Relaxed crystal structures

Nb2SiTe4 (P-1), relaxed in r2SCAN+rVV10:
{"group": "P-1", "cell": {"a": 6.359, "b": 7.52, "c": 7.925, "alpha": 74.66, "beta": 89.99, "gamma": 82.35}, "sites": [["Nb", "2i", 0.1032, 1.0003, 0.3378], ["Nb", "2i", 0.3966, -0.0004, 0.838], ["Si", "1a", 0, 0, 0], ["Si", "1f", 0.5, 0, 0.5], ["Te", "2i", 0.1829, 0.2614, 0.543], ["Te", "2i", 0.2345, 0.2619, 0.0421], ["Te", "2i", 0.2653, 0.7382, 0.6733], ["Te", "2i", 0.3176, 0.7382, 0.1748]]}
